Relaxed structures from a DFT study of interstitial S at the 1/2⟨110⟩ edge dislocation in Cu (Fm-3m)

They can include metastable forms and reference structures, such as a clean host or a free molecule. Learned potentials proposed many of the starting structures, and made any amorphous part.

The defect in the dipole's cell (Cu744S), relaxed in PBEsol with the first 498 atoms held:
745
Lattice="39.2928 0 0 0.0652 24.6673 2.1821 0 0 8.7284" pbc="T T T"
Cu 5.089 1.185 0.643
Cu 7.713 1.241 0.63
Cu 12.999 1.242 0.629
Cu 15.63 1.194 0.639
Cu 10.354 1.254 0.627
Cu 18.799 7.198 0.646
Cu 36.534 0.855 0.705
Cu 39.145 0.963 0.687
Cu 2.47 1.083 0.664
Cu 4.413 7.314 0.707
Cu 16.393 7.328 0.745
Cu 6.801 7.376 0.841
Cu 14.007 7.36 0.882
Cu 9.194 7.347 0.952
Cu 11.606 7.337 0.968
Cu 11.69 3.262 1.247
Cu 1.09 3.043 1.344
Cu 19.637 3.057 1.338
Cu 3.714 3.163 1.313
Cu 6.355 3.248 1.277
Cu 14.358 3.248 1.267
Cu 17.007 3.177 1.303
Cu 9.016 3.266 1.251
Cu 25.071 9.005 1.345
Cu 27.552 8.967 1.328
Cu 30.038 8.955 1.322
Cu 32.524 8.962 1.328
Cu 35.009 8.998 1.342
Cu 32.599 2.797 1.386
Cu 35.184 2.846 1.381
Cu 37.776 2.931 1.367
Cu 22.6 9.085 1.366
Cu 37.483 9.075 1.36
Cu 0.648 9.191 1.385
Cu 20.147 9.207 1.397
Cu 3.089 9.328 1.43
Cu 17.708 9.346 1.448
Cu 37.361 15.303 1.44
Cu 5.526 9.432 1.498
Cu 15.269 9.433 1.52
Cu 0.508 15.44 1.487
Cu 2.964 15.559 1.514
Cu 5.437 15.64 1.531
Cu 15.375 15.643 1.532
Cu 7.921 15.679 1.546
Cu 12.893 15.679 1.548
Cu 10.399 9.442 1.607
Cu 12.832 9.444 1.587
Cu 7.966 9.455 1.571
Cu 10.407 15.689 1.554
Cu 10.356 5.27 1.825
Cu 13.034 5.269 1.841
Cu 4.961 5.233 1.935
Cu 15.742 5.24 1.909
Cu 7.671 5.276 1.856
Cu 21.044 5.02 2.031
Cu 38.989 5.01 2.039
Cu 2.3 5.124 2.001
Cu 18.425 5.138 1.986
Cu 28.745 4.833 2.072
Cu 31.298 4.831 2.073
Cu 23.625 4.925 2.056
Cu 33.853 4.858 2.071
Cu 36.414 4.918 2.061
Cu 33.744 11.046 2.075
Cu 36.209 11.102 2.103
Cu 38.665 11.208 2.132
Cu 1.818 11.341 2.164
Cu 18.982 11.357 2.171
Cu 4.266 11.46 2.203
Cu 6.72 11.522 2.248
Cu 16.533 11.468 2.212
Cu 38.456 17.451 2.243
Cu 37.963 23.549 2.213
Cu 1.288 23.669 2.191
Cu 3.9 23.779 2.171
Cu 16.947 23.789 2.17
Cu 6.506 23.856 2.16
Cu 9.114 23.892 2.158
Cu 11.727 23.894 2.159
Cu 14.338 23.862 2.16
Cu 9.175 11.532 2.286
Cu 11.625 11.528 2.291
Cu 14.078 11.518 2.26
Cu 1.626 17.575 2.27
Cu 4.123 17.67 2.273
Cu 6.636 17.729 2.274
Cu 14.188 17.732 2.275
Cu 9.154 17.755 2.276
Cu 11.671 17.755 2.277
Cu 3.779 1.138 2.835
Cu 6.399 1.22 2.817
Cu 14.316 1.224 2.814
Cu 16.941 1.15 2.831
Cu 9.031 1.251 2.81
Cu 11.678 1.251 2.809
Cu 24.998 6.94 2.784
Cu 27.512 6.899 2.781
Cu 30.03 6.886 2.78
Cu 32.547 6.896 2.782
Cu 35.064 6.934 2.784
Cu 22.495 7.017 2.787
Cu 37.572 7.008 2.784
Cu 0.765 7.115 2.794
Cu 20.02 7.13 2.805
Cu 3.209 7.248 2.841
Cu 34.956 13.138 2.828
Cu 35.231 0.814 2.894
Cu 37.838 0.906 2.879
Cu 1.16 1.023 2.858
Cu 17.591 7.269 2.869
Cu 37.408 13.226 2.871
Cu 0.561 13.357 2.907
Cu 3.01 13.484 2.937
Cu 17.794 13.494 2.938
Cu 5.608 7.36 2.953
Cu 15.2 7.36 2.996
Cu 5.47 13.57 2.965
Cu 7.936 13.607 2.993
Cu 10.403 13.612 3.007
Cu 12.869 13.604 2.997
Cu 15.334 13.572 2.97
Cu 0.148 19.567 3.039
Cu 2.738 19.674 3.008
Cu 5.306 19.753 2.991
Cu 7.864 19.8 2.985
Cu 10.417 19.815 2.985
Cu 12.971 19.803 2.987
Cu 15.529 19.76 2.993
Cu 12.81 7.347 3.118
Cu 7.995 7.365 3.088
Cu 36.807 19.45 3.092
Cu 10.399 7.336 3.155
Cu 7.683 3.263 3.444
Cu 10.353 3.264 3.428
Cu 13.026 3.259 3.437
Cu 39.077 2.984 3.539
Cu 2.4 3.104 3.512
Cu 18.324 3.12 3.504
Cu 5.032 3.214 3.477
Cu 15.685 3.222 3.467
Cu 23.833 9.04 3.537
Cu 26.311 8.982 3.518
Cu 28.795 8.958 3.506
Cu 31.281 8.956 3.506
Cu 33.767 8.975 3.517
Cu 36.248 9.031 3.533
Cu 33.891 2.817 3.567
Cu 36.479 2.884 3.558
Cu 21.371 9.142 3.562
Cu 38.715 9.129 3.553
Cu 1.87 9.259 3.587
Cu 18.926 9.278 3.602
Cu 4.307 9.389 3.643
Cu 36.143 15.245 3.589
Cu 38.58 15.371 3.648
Cu 14.05 9.445 3.74
Cu 16.489 9.4 3.664
Cu 6.747 9.452 3.719
Cu 1.733 15.503 3.684
Cu 4.199 15.605 3.705
Cu 16.613 15.611 3.704
Cu 6.678 15.664 3.721
Cu 9.164 15.687 3.733
Cu 11.65 15.686 3.735
Cu 14.135 15.665 3.723
Cu 38.032 21.527 3.731
Cu 1.356 21.648 3.703
Cu 3.956 21.751 3.683
Cu 6.545 21.821 3.673
Cu 14.296 21.827 3.674
Cu 9.128 21.856 3.671
Cu 11.711 21.858 3.672
Cu 9.183 9.448 3.778
Cu 11.615 9.441 3.786
Cu 9.018 5.274 4.016
Cu 11.693 5.269 4.009
Cu 17.093 5.196 4.133
Cu 6.315 5.265 4.074
Cu 14.385 5.262 4.051
Cu 35.132 4.884 4.25
Cu 22.338 4.968 4.228
Cu 37.699 4.961 4.234
Cu 0.993 5.065 4.204
Cu 19.741 5.077 4.194
Cu 3.622 5.183 4.154
Cu 32.511 11.035 4.245
Cu 30.021 4.828 4.255
Cu 32.575 4.841 4.255
Cu 34.978 11.068 4.271
Cu 37.438 11.149 4.3
Cu 0.595 11.273 4.329
Cu 20.205 11.288 4.336
Cu 5.203 23.822 4.347
Cu 15.642 23.831 4.346
Cu 7.809 23.879 4.34
Cu 10.42 23.897 4.341
Cu 13.033 23.882 4.341
Cu 3.041 11.406 4.365
Cu 17.758 11.419 4.373
Cu 5.492 11.499 4.407
Cu 15.305 11.501 4.418
Cu 37.243 17.382 4.391
Cu 0.389 17.517 4.444
Cu 36.653 23.495 4.406
Cu 39.272 23.609 4.384
Cu 2.595 23.727 4.363
Cu 7.948 11.531 4.452
Cu 10.4 11.53 4.475
Cu 12.851 11.526 4.461
Cu 2.872 17.626 4.455
Cu 5.379 17.704 4.455
Cu 7.895 17.745 4.457
Cu 12.93 17.747 4.459
Cu 15.445 17.709 4.456
Cu 10.413 17.758 4.459
Cu 2.47 1.083 5.029
Cu 5.089 1.185 5.007
Cu 7.713 1.241 4.994
Cu 12.999 1.242 4.993
Cu 15.63 1.194 5.003
Cu 10.354 1.254 4.991
Cu 26.254 6.915 4.964
Cu 28.771 6.889 4.962
Cu 31.288 6.888 4.963
Cu 33.806 6.911 4.966
Cu 23.744 6.974 4.967
Cu 36.32 6.966 4.966
Cu 21.253 7.069 4.975
Cu 38.819 7.058 4.969
Cu 1.993 7.179 4.992
Cu 18.799 7.198 5.011
Cu 36.183 13.174 5.033
Cu 36.534 0.855 5.07
Cu 39.145 0.963 5.051
Cu 4.413 7.314 5.071
Cu 16.393 7.328 5.109
Cu 38.631 13.289 5.072
Cu 1.784 13.423 5.105
Cu 4.239 13.533 5.133
Cu 16.565 13.54 5.136
Cu 6.801 7.376 5.206
Cu 14.007 7.36 5.246
Cu 6.703 13.594 5.162
Cu 9.17 13.612 5.185
Cu 11.636 13.61 5.187
Cu 14.101 13.593 5.167
Cu 38.132 19.508 5.243
Cu 1.447 19.623 5.204
Cu 4.023 19.717 5.18
Cu 6.586 19.781 5.169
Cu 9.141 19.811 5.166
Cu 11.694 19.812 5.167
Cu 14.249 19.785 5.171
Cu 9.194 7.347 5.316
Cu 11.606 7.337 5.332
Cu 6.355 3.248 5.641
Cu 14.358 3.248 5.632
Cu 9.016 3.266 5.615
Cu 11.69 3.262 5.612
Cu 35.184 2.846 5.746
Cu 37.776 2.931 5.731
Cu 1.09 3.043 5.708
Cu 19.637 3.057 5.702
Cu 3.714 3.163 5.677
Cu 17.007 3.177 5.668
Cu 25.071 9.005 5.709
Cu 27.552 8.967 5.693
Cu 30.038 8.955 5.686
Cu 32.524 8.962 5.692
Cu 35.009 8.998 5.707
Cu 22.6 9.085 5.73
Cu 37.483 9.075 5.724
Cu 32.599 2.797 5.75
Cu 0.648 9.191 5.75
Cu 20.147 9.207 5.761
Cu 3.089 9.328 5.794
Cu 17.708 9.346 5.812
Cu 37.361 15.303 5.804
Cu 5.526 9.432 5.862
Cu 15.269 9.433 5.884
Cu 7.966 9.455 5.936
Cu 0.508 15.44 5.851
Cu 2.964 15.559 5.878
Cu 5.437 15.64 5.896
Cu 15.375 15.643 5.896
Cu 7.921 15.679 5.91
Cu 10.407 15.689 5.918
Cu 12.893 15.679 5.912
Cu 36.717 21.469 5.93
Cu 39.343 21.589 5.898
Cu 2.658 21.703 5.874
Cu 5.251 21.791 5.859
Cu 7.837 21.843 5.854
Cu 13.003 21.847 5.855
Cu 15.589 21.798 5.86
Cu 10.42 21.861 5.854
Cu 10.399 9.442 5.971
Cu 12.832 9.444 5.951
Cu 7.671 5.276 6.22
Cu 10.356 5.27 6.189
Cu 13.034 5.268 6.205
Cu 18.425 5.138 6.35
Cu 4.961 5.233 6.299
Cu 15.742 5.24 6.273
Cu 28.745 4.833 6.436
Cu 31.298 4.831 6.437
Cu 23.625 4.925 6.421
Cu 33.853 4.858 6.435
Cu 36.414 4.918 6.425
Cu 21.044 5.02 6.395
Cu 38.989 5.01 6.403
Cu 2.3 5.124 6.365
Cu 33.744 11.046 6.439
Cu 36.209 11.102 6.468
Cu 38.665 11.208 6.496
Cu 1.818 11.341 6.528
Cu 18.982 11.357 6.535
Cu 3.9 23.779 6.536
Cu 16.947 23.789 6.534
Cu 6.506 23.856 6.524
Cu 9.114 23.892 6.523
Cu 11.727 23.894 6.523
Cu 14.338 23.862 6.525
Cu 4.266 11.46 6.567
Cu 6.72 11.522 6.612
Cu 9.175 11.532 6.65
Cu 14.078 11.518 6.624
Cu 16.533 11.468 6.577
Cu 38.456 17.451 6.607
Cu 1.626 17.575 6.634
Cu 4.123 17.67 6.637
Cu 6.636 17.729 6.638
Cu 14.188 17.732 6.639
Cu 9.154 17.755 6.641
Cu 11.671 17.755 6.642
Cu 37.963 23.549 6.577
Cu 1.288 23.669 6.555
Cu 11.625 11.528 6.655
Cu 24.998 6.94 7.148
Cu 27.512 6.899 7.145
Cu 30.03 6.886 7.144
Cu 32.547 6.896 7.146
Cu 35.064 6.934 7.148
Cu 37.572 7.008 7.148
Cu 37.838 0.906 7.243
Cu 1.16 1.023 7.222
Cu 3.779 1.138 7.199
Cu 6.399 1.22 7.181
Cu 14.316 1.224 7.178
Cu 16.941 1.15 7.195
Cu 9.031 1.251 7.173
Cu 11.678 1.251 7.173
Cu 22.495 7.017 7.151
Cu 0.765 7.115 7.157
Cu 20.02 7.13 7.168
Cu 3.209 7.248 7.204
Cu 17.591 7.269 7.233
Cu 34.956 13.138 7.192
Cu 37.408 13.226 7.235
Cu 35.231 0.814 7.258
Cu 5.608 7.36 7.316
Cu 0.561 13.357 7.271
Cu 3.01 13.484 7.302
Cu 17.794 13.494 7.303
Cu 5.47 13.57 7.33
Cu 15.334 13.572 7.334
Cu 7.864 19.8 7.349
Cu 10.417 19.815 7.349
Cu 15.2 7.36 7.36
Cu 7.936 13.607 7.357
Cu 10.403 13.612 7.371
Cu 12.869 13.604 7.362
Cu 0.148 19.567 7.403
Cu 2.738 19.674 7.372
Cu 5.306 19.753 7.355
Cu 12.971 19.803 7.351
Cu 15.529 19.76 7.357
Cu 10.399 7.336 7.519
Cu 12.809 7.347 7.482
Cu 7.995 7.365 7.452
Cu 36.807 19.45 7.456
Cu 5.032 3.214 7.841
Cu 15.685 3.222 7.83
Cu 7.683 3.263 7.808
Cu 10.353 3.264 7.792
Cu 13.026 3.259 7.801
Cu 33.891 2.817 7.931
Cu 36.479 2.884 7.921
Cu 39.077 2.984 7.902
Cu 2.4 3.104 7.875
Cu 18.324 3.12 7.868
Cu 23.833 9.04 7.901
Cu 26.311 8.982 7.882
Cu 28.795 8.958 7.869
Cu 31.281 8.956 7.869
Cu 33.767 8.975 7.881
Cu 36.248 9.031 7.896
Cu 21.371 9.142 7.926
Cu 38.715 9.129 7.917
Cu 1.87 9.259 7.951
Cu 18.926 9.278 7.965
Cu 4.307 9.389 8.007
Cu 16.489 9.4 8.028
Cu 36.143 15.245 7.954
Cu 38.58 15.371 8.013
Cu 1.733 15.503 8.049
Cu 3.956 21.751 8.048
Cu 6.545 21.821 8.037
Cu 14.296 21.827 8.038
Cu 9.128 21.856 8.036
Cu 11.711 21.858 8.036
Cu 9.183 9.448 8.142
Cu 14.05 9.445 8.104
Cu 6.747 9.452 8.083
Cu 4.199 15.605 8.07
Cu 16.613 15.611 8.069
Cu 6.678 15.664 8.086
Cu 9.164 15.687 8.098
Cu 11.65 15.686 8.099
Cu 14.135 15.665 8.088
Cu 38.032 21.527 8.095
Cu 1.356 21.648 8.067
Cu 11.615 9.441 8.15
Cu 6.315 5.265 8.438
Cu 9.018 5.274 8.38
Cu 11.693 5.269 8.373
Cu 14.385 5.262 8.414
Cu 3.622 5.183 8.518
Cu 17.093 5.196 8.497
Cu 30.021 4.828 8.618
Cu 32.575 4.841 8.619
Cu 35.132 4.884 8.613
Cu 22.338 4.968 8.592
Cu 37.699 4.961 8.597
Cu 0.993 5.065 8.568
Cu 19.741 5.077 8.558
Cu 32.511 11.035 8.608
Cu 34.978 11.068 8.635
Cu 37.438 11.149 8.663
Cu 0.595 11.273 8.693
Cu 20.205 11.288 8.699
Cu 3.041 11.406 8.729
Cu 17.758 11.419 8.737
Cu 39.272 23.609 8.749
Cu 2.595 23.727 8.727
Cu 5.203 23.822 8.711
Cu 15.642 23.831 8.711
Cu 7.809 23.879 8.705
Cu 10.42 23.897 8.706
Cu 13.033 23.882 8.706
Cu 5.492 11.499 8.771
Cu 7.948 11.531 8.816
Cu 10.4 11.53 8.839
Cu 12.851 11.526 8.825
Cu 15.305 11.501 8.782
Cu 37.243 17.382 8.756
Cu 0.389 17.517 8.809
Cu 2.872 17.626 8.82
Cu 5.379 17.704 8.82
Cu 7.895 17.745 8.822
Cu 12.93 17.747 8.823
Cu 15.445 17.709 8.821
Cu 10.413 17.758 8.824
Cu 36.653 23.495 8.771
Cu 26.254 6.915 9.328
Cu 28.771 6.889 9.326
Cu 31.288 6.888 9.327
Cu 33.806 6.911 9.329
Cu 23.744 6.974 9.331
Cu 36.32 6.966 9.33
Cu 21.253 7.069 9.338
Cu 38.819 7.058 9.332
Cu 1.993 7.179 9.356
Cu 36.183 13.174 9.398
Cu 38.631 13.289 9.437
Cu 1.784 13.423 9.47
Cu 4.239 13.533 9.498
Cu 16.565 13.54 9.501
Cu 6.703 13.594 9.527
Cu 9.17 13.612 9.549
Cu 14.101 13.593 9.532
Cu 4.023 19.717 9.545
Cu 6.586 19.781 9.534
Cu 9.141 19.811 9.531
Cu 11.694 19.812 9.532
Cu 14.249 19.785 9.536
Cu 11.636 13.61 9.552
Cu 38.132 19.508 9.608
Cu 1.447 19.623 9.568
Cu 2.658 21.703 10.239
Cu 5.251 21.791 10.224
Cu 7.837 21.843 10.218
Cu 13.003 21.847 10.22
Cu 15.589 21.798 10.224
Cu 10.42 21.861 10.219
Cu 36.717 21.469 10.295
Cu 39.343 21.589 10.263
Cu 26.102 0.782 0.678
Cu 28.71 0.751 0.693
Cu 31.331 0.766 0.713
Cu 33.937 0.791 0.718
Cu 23.495 0.867 0.673
Cu 20.87 0.991 0.67
Cu 18.247 1.103 0.657
Cu 24.851 2.85 1.366
Cu 27.432 2.797 1.373
Cu 30.012 2.785 1.378
Cu 22.257 2.943 1.352
Cu 25.186 15.23 1.383
Cu 34.929 15.201 1.381
Cu 22.745 15.318 1.439
Cu 20.301 15.449 1.47
Cu 17.845 15.562 1.503
Cu 28.911 17.221 2.027
Cu 31.297 17.257 2
Cu 26.19 4.861 2.066
Cu 28.81 11.026 2.062
Cu 31.278 11.021 2.058
Cu 23.883 11.114 2.11
Cu 26.344 11.05 2.083
Cu 21.429 11.222 2.138
Cu 26.472 17.244 2.073
Cu 33.671 17.251 2.073
Cu 24.067 17.332 2.18
Cu 36.048 17.318 2.17
Cu 21.619 17.462 2.2
Cu 19.162 17.579 2.234
Cu 27.46 23.393 2.2
Cu 30.129 23.419 2.239
Cu 24.8 23.456 2.173
Cu 35.357 23.459 2.239
Cu 22.154 23.593 2.183
Cu 19.544 23.701 2.179
Cu 16.684 17.67 2.259
Cu 32.75 23.418 2.254
Cu 19.559 1.046 2.847
Cu 27.599 13.106 2.803
Cu 30.053 13.089 2.786
Cu 32.504 13.099 2.795
Cu 25.145 13.152 2.836
Cu 27.401 0.748 2.865
Cu 24.802 0.806 2.857
Cu 30.018 0.75 2.885
Cu 32.635 0.773 2.901
Cu 22.186 0.922 2.852
Cu 22.693 13.238 2.874
Cu 20.245 13.369 2.905
Cu 23.046 19.47 2.925
Cu 20.552 19.586 2.969
Cu 18.043 19.686 2.982
Cu 34.165 19.371 3.182
Cu 26.13 19.371 3.316
Cu 31.527 19.355 3.273
Cu 28.966 19.349 3.418
Cu 23.558 2.89 3.539
Cu 20.95 3 3.526
Cu 26.41 15.184 3.547
Cu 28.851 15.167 3.505
Cu 31.28 15.166 3.495
Cu 33.71 15.177 3.536
Cu 26.142 2.812 3.551
Cu 28.72 2.783 3.555
Cu 31.305 2.789 3.564
Cu 23.964 15.251 3.6
Cu 21.521 15.38 3.633
Cu 19.073 15.508 3.668
Cu 24.677 21.421 3.652
Cu 22.04 21.568 3.696
Cu 19.445 21.678 3.688
Cu 16.871 21.768 3.683
Cu 27.502 21.36 3.754
Cu 30.188 21.4 3.822
Cu 32.808 21.389 3.81
Cu 35.42 21.429 3.772
Cu 24.91 4.888 4.242
Cu 30.045 11.017 4.24
Cu 27.672 17.288 4.186
Cu 30.098 17.257 4.184
Cu 32.482 17.253 4.211
Cu 27.467 4.841 4.25
Cu 27.578 11.032 4.252
Cu 25.113 11.074 4.276
Cu 22.654 11.157 4.305
Cu 25.274 17.27 4.307
Cu 34.856 17.271 4.305
Cu 26.123 23.402 4.339
Cu 22.83 17.385 4.352
Cu 20.391 17.521 4.403
Cu 17.926 17.63 4.429
Cu 28.789 23.392 4.395
Cu 31.44 23.412 4.433
Cu 34.054 23.43 4.432
Cu 23.483 23.509 4.356
Cu 20.851 23.642 4.363
Cu 18.242 23.751 4.358
Cu 24.268 19.391 4.948
Cu 26.102 0.774 5.049
Cu 23.497 0.863 5.033
Cu 20.875 0.983 5.03
Cu 18.249 1.102 5.021
Cu 26.373 13.108 5.002
Cu 28.83 13.087 4.973
Cu 31.278 13.094 4.97
Cu 33.731 13.112 4.994
Cu 23.916 13.172 5.039
Cu 28.705 0.744 5.053
Cu 31.324 0.755 5.074
Cu 33.934 0.79 5.082
Cu 21.468 13.298 5.07
Cu 19.021 13.434 5.103
Cu 21.804 19.521 5.134
Cu 19.302 19.638 5.159
Cu 16.782 19.726 5.17
Cu 35.494 19.401 5.314
Cu 32.834 19.358 5.41
Cu 27.545 19.355 5.478
Cu 30.209 19.355 5.509
Cu 27.433 2.796 5.736
Cu 30.012 2.782 5.74
Cu 22.256 2.943 5.715
Cu 24.851 2.85 5.728
Cu 25.185 15.185 5.75
Cu 27.642 15.156 5.685
Cu 30.067 15.172 5.677
Cu 32.495 15.169 5.695
Cu 34.928 15.201 5.745
Cu 22.74 15.304 5.795
Cu 20.3 15.447 5.834
Cu 26.051 21.381 5.791
Cu 17.844 15.562 5.868
Cu 23.376 21.485 5.863
Cu 20.744 21.622 5.87
Cu 18.16 21.723 5.867
Cu 28.829 21.377 5.955
Cu 31.491 21.388 6
Cu 34.114 21.399 5.975
Cu 28.878 17.287 6.348
Cu 26.19 4.862 6.429
Cu 26.344 11.048 6.448
Cu 28.81 11.026 6.429
Cu 31.277 11.025 6.424
Cu 26.503 17.177 6.414
Cu 31.286 17.26 6.367
Cu 33.667 17.253 6.436
Cu 23.883 11.11 6.475
Cu 21.43 11.222 6.503
Cu 24.048 17.303 6.484
Cu 36.047 17.318 6.536
Cu 24.811 23.441 6.536
Cu 27.437 23.383 6.542
Cu 22.171 23.571 6.537
Cu 19.548 23.697 6.542
Cu 21.619 17.454 6.569
Cu 19.161 17.578 6.598
Cu 16.683 17.67 6.624
Cu 30.109 23.395 6.596
Cu 32.746 23.414 6.617
Cu 35.356 23.459 6.605
Cu 25.494 19.278 6.864
Cu 24.799 0.818 7.221
Cu 27.403 0.756 7.233
Cu 30.018 0.751 7.245
Cu 22.185 0.924 7.214
Cu 19.562 1.045 7.21
Cu 25.145 13.143 7.208
Cu 27.597 13.109 7.169
Cu 30.049 13.1 7.151
Cu 32.502 13.103 7.161
Cu 22.695 13.24 7.239
Cu 32.631 0.77 7.262
Cu 20.247 13.368 7.27
Cu 23.062 19.448 7.286
Cu 20.559 19.582 7.328
Cu 18.045 19.685 7.346
Cu 34.166 19.373 7.543
Cu 31.528 19.358 7.627
Cu 28.909 19.356 7.665
Cu 26.143 2.819 7.914
Cu 28.722 2.786 7.92
Cu 31.305 2.789 7.927
Cu 23.556 2.893 7.905
Cu 20.95 3 7.89
Cu 26.407 15.191 7.916
Cu 28.845 15.188 7.858
Cu 31.276 15.176 7.863
Cu 33.709 15.178 7.9
Cu 23.965 15.264 7.958
Cu 21.524 15.382 8.001
Cu 19.075 15.507 8.033
Cu 24.668 21.434 8.035
Cu 22.05 21.559 8.046
Cu 16.873 21.767 8.046
Cu 27.495 21.413 8.052
Cu 35.418 21.429 8.136
Cu 19.454 21.674 8.05
Cu 30.158 21.385 8.173
Cu 32.8 21.387 8.171
Cu 30.076 17.287 8.532
Cu 27.468 4.843 8.615
Cu 24.911 4.888 8.608
Cu 27.576 11.036 8.618
Cu 30.043 11.023 8.605
Cu 25.112 11.075 8.644
Cu 25.261 17.303 8.637
Cu 27.683 17.265 8.584
Cu 32.474 17.256 8.574
Cu 22.655 11.164 8.671
Cu 34.852 17.272 8.668
Cu 22.84 17.394 8.733
Cu 26.121 23.403 8.738
Cu 23.485 23.515 8.717
Cu 20.856 23.638 8.722
Cu 18.245 23.749 8.72
Cu 20.39 17.52 8.765
Cu 17.925 17.629 8.793
S 26.23 19.703 8.818
Cu 28.78 23.395 8.76
Cu 31.432 23.403 8.791
Cu 34.051 23.429 8.795
Cu 28.824 13.101 9.335
Cu 31.279 13.093 9.333
Cu 26.371 13.12 9.369
Cu 33.732 13.111 9.357
Cu 23.919 13.192 9.405
Cu 21.47 13.302 9.436
Cu 19.022 13.434 9.468
Cu 21.789 19.532 9.495
Cu 19.299 19.637 9.522
Cu 16.781 19.727 9.533
Cu 24.207 19.384 9.565
Cu 35.497 19.401 9.677
Cu 30.27 19.361 9.835
Cu 32.849 19.358 9.772
Cu 30.069 15.163 10.036
Cu 27.631 15.175 10.064
Cu 32.498 15.167 10.056
Cu 27.842 19.266 10.12
Cu 23.324 21.536 10.239
Cu 20.734 21.629 10.237
Cu 18.158 21.724 10.23
Cu 26.091 21.39 10.35
Cu 34.115 21.401 10.339
Cu 28.883 21.42 10.358
Cu 31.501 21.395 10.364
